Relaxed structures: Sb4SeS2

In Sb4SeS2, every Sb atom was replaced by Sc, As or Y. Each began in the structure of Sb4SeS2, and the atoms and the lattice relaxed within its symmetry.

Sb4SeS2 (R-3m), relaxed in vdW-DF3-opt1 (Quantum ESPRESSO):
{"group": "R-3m", "cell": {"a": 4.085, "c": 38.191}, "sites": [["S", "6c", 0, 0, 0.417], ["Sb", "6c", 0, 0, 0.1455], ["Sb", "6c", 0, 0, 0.2853], ["Se", "3a", 0, 0, 0]]}

Sb4SeS2 (R-3m), relaxed in rev-vdW-DF2 (VASP):
{"group": "R-3m", "cell": {"a": 4.104, "c": 38.506}, "sites": [["S", "6c", 0, 0, 0.4168], ["Sb", "6c", 0, 0, 0.1454], ["Sb", "6c", 0, 0, 0.2853], ["Se", "3a", 0, 0, 0]]}

Sb4SeS2 (R-3m), relaxed in LDA (CP2K):
{"group": "R-3m", "cell": {"a": 4.054, "c": 37.4}, "sites": [["S", "6c", 0, 0, 0.4184], ["Sb", "6c", 0, 0, 0.1453], ["Sb", "6c", 0, 0, 0.2848], ["Se", "3a", 0, 0, 0]]}

Sc4SeS2 (R-3m), relaxed in rVV10 (our DFT code):
{"group": "R-3m", "cell": {"a": 3.683, "c": 35.995}, "sites": [["S", "6c", 0, 0, 0.4229], ["Sc", "6c", 0, 0, 0.131], ["Sc", "6c", 0, 0, 0.2838], ["Se", "3a", 0, 0, 0]]}

Sc4SeS2 (R-3m), relaxed in rev-vdW-DF2 (VASP):
{"group": "R-3m", "cell": {"a": 3.645, "c": 35.622}, "sites": [["S", "6c", 0, 0, 0.4228], ["Sc", "6c", 0, 0, 0.1306], ["Sc", "6c", 0, 0, 0.284], ["Se", "3a", 0, 0, 0]]}

As4SeS2 (R-3m), relaxed in rev-vdW-DF2 (VASP):
{"group": "R-3m", "cell": {"a": 3.741, "c": 37.023}, "sites": [["As", "6c", 0, 0, 0.1486], ["As", "6c", 0, 0, 0.2852], ["S", "6c", 0, 0, 0.4175], ["Se", "3a", 0, 0, 0]]}

Y4SeS2 (R-3m), relaxed in rVV10 (our DFT code):
{"group": "R-3m", "cell": {"a": 3.917, "c": 38.785}, "sites": [["S", "6c", 0, 0, 0.421], ["Se", "3a", 0, 0, 0], ["Y", "6c", 0, 0, 0.1296], ["Y", "6c", 0, 0, 0.2852]]}

Y4SeS2 (R-3m), relaxed in vdW-DF3-opt1 (Quantum ESPRESSO):
{"group": "R-3m", "cell": {"a": 3.86, "c": 38.159}, "sites": [["S", "6c", 0, 0, 0.421], ["Se", "3a", 0, 0, 0], ["Y", "6c", 0, 0, 0.1289], ["Y", "6c", 0, 0, 0.2856]]}

Y4SeS2 (R-3m), relaxed in rev-vdW-DF2 (VASP):
{"group": "R-3m", "cell": {"a": 3.873, "c": 38.327}, "sites": [["S", "6c", 0, 0, 0.421], ["Se", "3a", 0, 0, 0], ["Y", "6c", 0, 0, 0.129], ["Y", "6c", 0, 0, 0.2853]]}
